Relaxed surfaces of Ba4HfAs4 (P-43n)

Miller indices refer to the conventional cell with roughly a = 13.8 Å. A slab's termination, or an adsorbate's site, needn't be the most stable one. Unless it was free, the lattice is the bulk crystal's, which may come from another functional.

A (100) slab (32 As, 32 Ba and 8 Hf atoms), relaxed in r2SCAN+rVV10 with the first 31 atoms held:
72
Lattice="13.6023 0 0 0 13.6023 0 0 0 28.0424" pbc="T T F"
Ba 4.764 1.874 12.54
Ba 8.838 11.729 12.54
As 1.482 1.482 12.783
As 4.816 5.232 12.766
As 8.786 8.37 12.766
As 12.12 12.12 12.783
As 11.617 5.336 12.869
As 1.985 8.266 12.869
Ba 1.239 4.764 13.174
Ba 12.363 8.838 13.174
As 8.266 1.569 13.286
Ba 11.562 2.041 13.341
Ba 8.041 4.927 13.338
Ba 5.562 8.675 13.338
Ba 2.041 11.562 13.341
As 5.336 12.034 13.286
Hf 6.801 0 14.701
Ba 1.874 1.239 16.064
As 5.232 1.465 16.117
Ba 4.76 4.76 16.061
Ba 8.842 8.842 16.061
As 8.37 12.137 16.117
Ba 11.729 12.363 16.064
Ba 11.565 5.562 16.228
Ba 2.037 8.041 16.228
As 1.465 4.816 16.533
As 12.137 8.786 16.533
As 12.034 1.985 16.637
As 8.283 5.319 16.62
As 5.319 8.283 16.62
As 1.569 11.617 16.637
Hf 6.801 0 7.881
As 5.382 1.534 9.222
As 8.221 12.068 9.222
Ba 2.014 1.944 9.286
Ba 5.56 4.938 9.335
Ba 8.042 8.664 9.335
Ba 11.588 11.658 9.286
Ba 12.329 4.827 9.52
Ba 1.273 8.776 9.52
As 12.175 1.531 9.812
As 1.983 5.258 9.764
As 11.62 8.345 9.764
As 1.427 12.072 9.812
As 8.738 5.299 9.86
As 4.864 8.304 9.86
Ba 8.9 1.962 10.079
Ba 4.702 11.64 10.079
Hf 0 0 11.312
Hf 3.392 6.771 11.309
Hf 10.21 6.831 11.309
Ba 8.692 2.047 16.84
Ba 4.91 11.555 16.84
Hf 13.587 3.403 18.094
Hf 6.801 6.801 18.104
Hf 0.015 10.199 18.094
Ba 5.172 1.775 19.494
As 1.587 1.98 19.504
As 12.015 11.622 19.504
Ba 8.43 11.827 19.494
As 12.116 4.858 19.619
As 5.328 5.29 19.571
As 8.274 8.312 19.571
As 1.486 8.745 19.619
Ba 2.05 5.471 19.878
Ba 11.553 8.131 19.878
As 8.481 1.515 19.986
As 5.121 12.088 19.986
Ba 11.705 1.241 20.061
Ba 8.781 4.711 20.106
Ba 4.821 8.892 20.106
Ba 1.897 12.361 20.061

A (110) slab (64 As, 64 Ba and 16 Hf atoms), relaxed in r2SCAN+rVV10:
144
Lattice="13.6023 0 0 0 19.2365 0 0 0 35.0365" pbc="T T F"
Ba 2.22 13.069 8.123
Ba 9.204 15.847 8.13
As 10.747 2.556 8.254
Hf 9.818 4.831 8.257
As 5.193 12.413 8.445
As 12.209 16.331 8.384
Ba 7.695 1.949 8.984
Ba 0.201 7.624 9.02
As 3.066 6.965 9.602
Ba 10.677 10.436 9.955
As 0.777 10.816 10.024
Ba 4.037 18.437 9.98
As 1.942 4.877 10.14
As 7.902 18.118 10.106
Ba 11.46 0.058 10.234
Hf 6.941 11.971 10.214
Hf 0.272 16.82 10.226
As 9.019 13.549 10.328
As 8.514 4.894 10.363
As 7.754 9.603 10.403
As 2.35 15.304 10.36
As 1.117 19.194 10.434
Ba 4.373 9.604 10.463
Ba 12.306 13.758 10.499
Ba 5.579 15.039 10.48
Ba 12.369 4.4 10.656
Ba 5.328 5.139 10.698
As 5.593 1.952 11.932
As 12.301 7.643 12.088
Ba 2.154 2.343 12.216
Ba 8.876 7.412 12.324
Hf 13.549 9.917 12.337
As 12.414 16.461 12.444
Hf 6.86 18.965 12.359
As 5.535 12.366 12.468
Ba 2.293 12.789 12.561
Ba 9.164 16.083 12.576
Ba 2.078 6.795 12.78
Ba 8.855 2.918 12.9
As 11.866 11.708 12.934
As 5.19 17.145 12.898
As 12.142 2.354 13.117
As 5.369 7.17 13.268
Ba 1.975 17.07 13.337
Ba 8.693 11.81 13.363
As 1.622 9.787 14.346
As 8.403 19.166 14.447
Ba 4.928 10.141 14.84
Ba 11.712 18.701 14.81
Ba 12.46 14.254 14.871
Ba 5.648 14.594 14.869
Ba 11.88 5.399 15.035
Ba 5.057 4.236 15.141
As 1.675 4.425 15.091
Hf 0.113 2.376 15.167
As 8.513 5.172 15.196
As 1.664 0.343 15.335
Hf 6.931 7.212 15.295
As 8.428 9.296 15.419
As 8.851 14.392 15.413
As 2.061 14.496 15.408
Ba 11.72 9.644 15.54
Ba 4.949 19.199 15.545
Ba 2.143 7.167 16.83
Ba 8.915 2.449 16.944
Ba 1.375 11.626 17.232
As 12.231 2.357 17.259
Ba 8.173 17.249 17.287
As 5.429 7.197 17.363
As 4.904 12.266 17.439
As 11.709 16.601 17.436
Hf 3.484 14.435 17.52
Hf 10.285 14.435 17.517
As 11.705 12.266 17.597
As 4.908 16.601 17.6
As 12.23 7.197 17.673
Ba 1.372 17.249 17.75
As 5.43 2.357 17.777
Ba 8.176 11.626 17.804
Ba 2.114 2.449 18.093
Ba 8.944 7.167 18.207
Ba 4.919 9.644 19.496
Ba 11.751 19.199 19.491
As 1.627 9.296 19.618
As 2.05 14.392 19.623
As 8.862 14.496 19.629
As 8.465 0.343 19.701
Hf 0.129 7.212 19.742
As 1.712 5.172 19.84
Hf 6.914 2.376 19.87
Ba 11.859 4.236 19.895
As 8.476 4.425 19.946
Ba 5.078 5.399 20.002
Ba 11.729 10.141 20.197
Ba 5.658 14.254 20.165
Ba 12.449 14.594 20.168
Ba 4.911 18.701 20.227
As 1.602 19.166 20.589
As 8.423 9.787 20.691
Ba 1.891 11.81 21.673
Ba 8.776 17.07 21.699
As 12.17 7.17 21.768
As 5.34 2.354 21.919
Ba 2.054 2.918 22.137
As 5.064 11.708 22.102
As 11.991 17.145 22.138
Ba 8.879 6.795 22.257
Ba 9.094 12.789 22.475
Ba 2.363 16.083 22.46
As 12.336 12.366 22.569
As 5.613 16.461 22.592
Ba 2.075 7.412 22.712
Hf 6.748 9.917 22.699
Hf 0.059 18.965 22.677
Ba 8.955 2.343 22.821
As 5.5 7.643 22.948
As 12.394 1.952 23.105
Ba 12.129 5.139 24.338
Ba 5.568 4.4 24.381
Ba 5.505 13.758 24.538
As 0.953 9.603 24.634
Ba 11.174 9.604 24.573
Ba 12.38 15.039 24.557
As 7.918 19.194 24.603
As 1.713 4.894 24.673
As 2.218 13.549 24.709
As 9.151 15.304 24.677
Ba 4.658 0.058 24.803
Hf 0.14 11.971 24.823
Hf 7.073 16.82 24.81
As 8.743 4.877 24.896
As 1.1 18.118 24.93
As 7.578 10.816 25.013
Ba 3.876 10.436 25.082
Ba 10.839 18.437 25.057
As 9.867 6.965 25.435
Ba 7.002 7.624 26.016
Ba 0.894 1.949 26.053
As 11.994 12.413 26.591
As 5.408 16.331 26.652
As 3.946 2.556 26.782
Hf 3.017 4.831 26.779
Ba 9.022 13.069 26.914
Ba 2.403 15.847 26.906

A (100) slab (32 As, 32 Ba and 8 Hf atoms), relaxed in r2SCAN+rVV10 with the first 22 atoms held:
72
Lattice="13.6023 0 0 0 13.6023 0 0 0 30.2035" pbc="T T F"
Hf 6.801 0 13.341
Ba 2.041 2.041 14.701
Ba 5.562 4.927 14.704
Ba 8.041 8.675 14.704
Ba 11.562 11.562 14.701
As 5.336 1.569 14.757
As 8.266 12.034 14.757
Ba 12.363 4.764 14.868
Ba 1.239 8.838 14.868
As 1.985 5.336 15.173
As 11.617 8.266 15.173
As 12.12 1.482 15.26
As 8.786 5.232 15.277
As 4.816 8.37 15.277
As 1.482 12.12 15.26
Ba 8.838 1.874 15.502
Ba 4.764 11.729 15.502
Hf 0 0 16.742
Hf 3.401 6.801 16.742
Hf 10.202 6.801 16.742
Ba 4.764 1.874 17.981
Ba 8.838 11.729 17.981
Ba 4.869 5.056 8.034
Ba 8.733 8.547 8.034
Ba 1.82 1.114 8.102
Ba 11.782 12.489 8.102
Ba 11.596 5.317 8.191
Ba 2.007 8.285 8.191
As 1.668 4.907 8.434
As 11.935 8.695 8.434
As 12.381 1.94 8.504
As 8.335 5.434 8.525
As 5.268 8.168 8.525
As 1.222 11.662 8.504
Hf 0.227 3.434 9.984
Hf 13.375 10.168 9.984
Hf 6.801 6.801 10.072
Ba 5.04 2.019 11.315
Ba 8.563 11.584 11.315
As 1.765 1.934 11.392
As 5.356 5.21 11.449
As 8.247 8.392 11.449
As 11.837 11.668 11.392
As 12.226 4.777 11.506
As 1.377 8.826 11.506
Ba 8.854 4.562 11.834
Ba 4.748 9.04 11.834
Ba 11.711 1.3 11.906
As 8.389 1.379 11.895
Ba 2.12 5.649 11.861
Ba 11.482 7.953 11.861
As 5.213 12.223 11.895
Ba 1.892 12.302 11.906
As 4.857 5.25 18.146
As 8.745 8.352 18.146
As 1.453 1.536 18.191
As 12.15 12.066 18.191
As 11.64 5.314 18.3
As 1.962 8.288 18.3
Ba 11.645 2.012 18.645
Ba 1.319 4.807 18.568
Ba 8.013 4.95 18.643
Ba 5.589 8.652 18.643
Ba 12.283 8.795 18.568
Ba 1.958 11.59 18.645
As 8.387 1.64 18.757
As 5.215 11.962 18.757
Hf 6.801 0 20
As 5.398 1.431 21.577
As 8.205 12.171 21.577
Ba 8.446 1.605 22.231
Ba 5.157 11.997 22.231

A (210) slab (64 As, 64 Ba and 16 Hf atoms), relaxed in r2SCAN+rVV10 with the first 74 atoms held:
144
Lattice="13.6023 0 0 0 30.4156 0 0 0 30.3774" pbc="T T F"
As 4.816 11.137 12.112
Ba 8.041 11.785 12.129
As 8.37 19.37 12.208
Ba 1.239 11.712 12.349
Ba 2.041 27.07 12.277
As 8.283 3.704 12.417
Ba 11.729 19.517 12.386
Ba 11.565 4.163 12.459
Ba 8.838 26.279 12.486
Hf 6.801 21.291 12.885
Ba 8.675 16.23 13.138
As 12.137 0.751 13.332
As 12.034 16.051 13.286
As 1.985 8.377 13.376
As 8.786 8.516 13.423
As 1.482 23.67 13.353
Ba 8.842 0.304 13.493
Ba 4.764 24.062 13.594
As 5.319 1.053 13.743
As 8.266 23.259 13.655
Ba 5.562 8.14 13.951
Ba 12.363 8.36 14.024
As 5.232 15.819 13.983
Ba 2.037 0.811 14.135
Ba 11.562 23.42 14.102
Ba 1.874 15.873 14.208
Hf 6.801 3.042 14.406
Ba 1.874 20.626 14.603
Ba 2.037 5.272 14.676
Ba 11.562 13.079 14.709
As 5.232 20.68 14.828
Ba 12.363 28.139 14.787
Ba 5.562 28.358 14.86
As 5.319 5.03 15.069
Ba 4.764 12.437 15.217
As 8.266 13.24 15.156
Ba 8.842 5.779 15.318
As 8.786 27.983 15.389
As 1.985 28.122 15.435
As 12.137 5.332 15.48
As 1.482 12.829 15.459
As 12.034 20.447 15.526
Ba 8.675 20.269 15.674
Hf 6.801 15.208 15.927
Ba 8.838 10.22 16.326
Ba 11.565 1.92 16.352
As 8.283 2.379 16.394
Ba 11.729 16.981 16.426
Ba 2.041 9.428 16.535
Ba 1.239 24.787 16.463
As 8.37 17.129 16.604
Ba 8.041 24.714 16.683
As 4.816 25.362 16.699
As 12.12 10.178 16.784
As 1.569 17.827 16.836
Ba 4.927 18.052 16.782
As 11.617 25.316 16.839
As 1.465 2.526 16.883
As 5.336 9.689 16.932
Ba 4.76 2.129 17.144
Hf 0 4.562 17.447
Hf 0 12.166 17.447
Hf 0 19.77 17.447
Hf 3.401 27.374 17.447
Hf 10.202 27.374 17.447
Ba 4.76 22.204 17.751
As 5.336 14.643 17.963
As 1.465 21.806 18.012
Ba 4.927 6.281 18.112
As 1.569 6.506 18.058
As 12.12 14.155 18.11
As 11.617 29.432 18.056
As 4.816 29.386 18.195
Ba 8.041 30.034 18.212
Ba 2.103 28.036 8.116
As 5.147 28.022 8.104
Ba 5.528 9.756 8.921
Ba 11.447 25.095 8.901
Ba 12.44 9.809 8.968
Ba 4.852 24.756 9.306
As 1.442 25.11 9.341
As 8.289 25.305 9.269
As 1.967 9.635 9.393
As 8.68 9.803 9.436
As 11.968 2.147 9.538
Ba 8.943 1.988 9.583
As 12.108 17.405 9.601
Hf 6.988 27.469 9.743
Ba 11.85 14.328 10.257
Ba 8.745 22.206 10.274
Ba 1.184 6.406 10.371
Ba 1.862 21.536 10.41
Ba 11.71 29.239 10.521
As 8.412 29.481 10.561
Ba 8.166 6.604 10.709
As 4.924 7.071 10.678
As 12.043 22.482 10.726
As 1.547 29.882 10.716
As 11.677 7.213 10.797
Ba 4.876 30.019 10.775
As 1.444 14.583 10.907
As 5.237 21.882 10.906
Ba 4.417 14.227 11.162
Hf 0.09 1.542 11.263
Hf 0.156 16.817 11.345
Hf 3.383 9.044 11.387
Hf 10.196 9.229 11.405
Hf 0.024 24.395 11.383
Ba 4.681 4.045 11.826
As 11.595 11.34 11.892
As 5.468 26.893 11.902
As 1.494 3.579 12.009
As 12.122 26.381 12.031
Ba 4.893 18.623 12.132
As 1.666 18.763 12.095
As 8.36 7.038 18.193
Ba 11.685 7.294 18.315
Ba 2.005 14.865 18.264
As 8.173 21.989 18.448
Ba 1.228 30.06 18.357
Ba 8.759 14.16 18.464
Ba 11.403 22.228 18.457
Hf 6.916 9.027 19.008
As 11.903 4.043 19.248
Ba 8.918 4.121 19.233
As 12.208 19.096 19.414
As 1.901 26.714 19.449
As 8.305 11.136 19.542
As 1.432 11.411 19.472
As 8.836 26.802 19.546
Ba 4.849 11.751 19.57
As 5.198 19.364 19.705
Ba 8.93 18.873 19.805
Ba 11.476 11.47 19.939
Ba 5.61 26.586 19.933
Ba 12.35 26.892 19.871
Ba 2.105 19.183 20.022
Hf 6.59 21.341 20.533
Ba 2.096 8.417 20.614
Ba 2.327 23.766 20.556
As 5.14 8.415 20.692
As 5.343 23.603 20.995
Ba 8.542 23.936 21.311
As 8.391 20.908 22.217

A (211) slab (64 As, 64 Ba and 16 Hf atoms), relaxed in r2SCAN+rVV10 with the first 60 atoms held:
144
Lattice="19.2365 0 0 0 23.5598 0 0 0 27.8472" pbc="T T F"
Hf 9.618 0 11.745
As 9.618 2.567 11.745
Hf 14.427 5.89 11.745
Ba 9.618 8.245 11.745
Hf 9.618 11.78 11.745
As 9.618 14.347 11.745
Hf 4.809 17.67 11.745
Ba 9.618 20.025 11.745
As 14.501 3.321 11.828
As 4.736 15.101 11.828
Ba 14.312 9.396 11.913
Ba 4.925 21.176 11.913
As 12.282 6.647 12.943
As 16.573 6.767 12.859
As 6.954 18.427 12.943
As 2.664 18.547 12.859
As 2.37 7.248 13.029
As 16.867 19.028 13.029
Ba 17.035 1.542 13.15
Hf 2.405 9.817 13.133
Ba 2.201 13.322 13.15
Hf 16.832 21.596 13.133
Ba 6.732 1.178 13.411
Ba 12.504 1.178 13.411
Ba 6.732 12.958 13.411
Ba 12.504 12.958 13.411
As 7.249 6.647 13.453
As 11.988 18.427 13.453
Ba 2.201 0.81 13.668
Ba 17.035 12.59 13.668
Ba 0 5.105 13.966
Ba 0 16.885 13.966
As 9.618 10.924 14.165
As 9.618 22.704 14.165
Ba 4.245 4.88 14.33
Ba 14.992 16.66 14.33
Ba 10.067 4.548 14.364
As 0.294 10.574 14.392
As 4.441 10.751 14.394
Ba 9.17 16.328 14.364
As 18.942 22.354 14.392
As 14.795 22.531 14.394
As 14.501 10.751 14.904
As 4.736 22.531 14.904
Ba 14.543 4.88 15.106
Ba 4.693 16.66 15.106
Ba 11.662 8.663 15.467
Ba 7.575 20.443 15.467
Ba 17.193 8.474 15.601
Ba 2.044 20.254 15.601
Ba 7.126 9.396 15.726
Ba 12.11 21.176 15.726
As 7.105 3.321 15.932
Hf 7.214 5.89 15.91
As 12.131 15.101 15.932
Hf 12.023 17.67 15.91
As 2.096 3.071 16.088
As 17.14 3.071 16.088
As 2.096 14.851 16.088
As 17.14 14.851 16.088
As 2.529 2.808 8.077
As 16.708 14.588 8.077
Ba 19.166 0.632 8.939
Ba 0.071 12.412 8.939
Ba 5.25 0.705 8.968
Ba 13.987 12.484 8.968
As 14.349 6.483 9.322
As 4.888 18.263 9.322
Ba 14.309 0.588 9.889
Ba 4.927 12.368 9.889
Ba 17.003 4.791 9.985
Ba 2.233 16.571 9.985
Ba 11.856 4.441 10.212
Ba 2.532 5.424 10.183
Ba 7.38 16.221 10.212
Ba 16.704 17.204 10.183
Hf 2.478 2.087 10.458
As 16.703 11.277 10.479
Hf 16.758 13.867 10.458
As 2.533 23.057 10.479
As 2.333 10.685 10.663
As 7.457 10.775 10.679
As 11.772 10.956 10.67
As 16.903 22.465 10.663
As 11.779 22.555 10.679
As 7.465 22.736 10.67
Ba 7.267 4.496 11.071
Ba 11.969 16.276 11.071
As 0.243 3.036 11.398
As 18.993 14.816 11.398
As 4.573 3.036 11.613
Ba 18.651 8.957 11.57
As 14.663 14.816 11.613
Ba 0.586 20.737 11.57
Ba 5.358 8.714 11.889
Ba 13.878 20.494 11.889
As 12.165 2.866 16.144
As 7.072 14.646 16.144
Ba 2.56 8.422 16.259
Ba 16.677 20.202 16.259
Ba 9.234 1.017 16.923
Ba 10.003 12.797 16.923
As 0.166 6.595 17.145
As 5.106 6.625 17.144
As 14.13 18.405 17.144
As 19.07 18.375 17.145
Ba 14.941 1.007 17.233
Hf 19.215 4.021 17.203
As 9.245 6.899 17.174
As 14.439 7.171 17.215
Ba 4.295 12.787 17.233
Hf 0.021 15.801 17.203
As 9.991 18.679 17.174
As 4.798 18.951 17.215
Ba 4.68 1.346 17.357
Hf 14.365 9.716 17.38
Ba 14.556 13.126 17.357
Hf 4.871 21.496 17.38
Ba 0.263 0.625 17.676
Ba 18.973 12.405 17.676
As 12.131 10.659 18.228
As 7.105 22.439 18.228
As 16.512 10.656 18.285
As 7.129 11.233 18.328
As 2.725 22.436 18.285
As 12.108 23.013 18.328
Ba 11.988 5.518 18.616
Ba 7.249 17.298 18.616
Hf 12.059 2.026 18.655
Hf 7.177 13.806 18.655
Ba 2.587 5.197 18.863
Ba 16.649 16.977 18.863
Ba 7.566 4.711 19.059
Ba 16.536 5.26 19.073
Ba 11.67 16.491 19.059
Ba 2.701 17.04 19.073
Ba 9.469 9.532 19.416
Ba 9.767 21.312 19.416
As 14.16 3.2 19.477
As 5.077 14.98 19.477
As 9.951 2.999 19.632
As 0.078 3.322 19.602
As 9.286 14.778 19.632
As 19.159 15.102 19.602
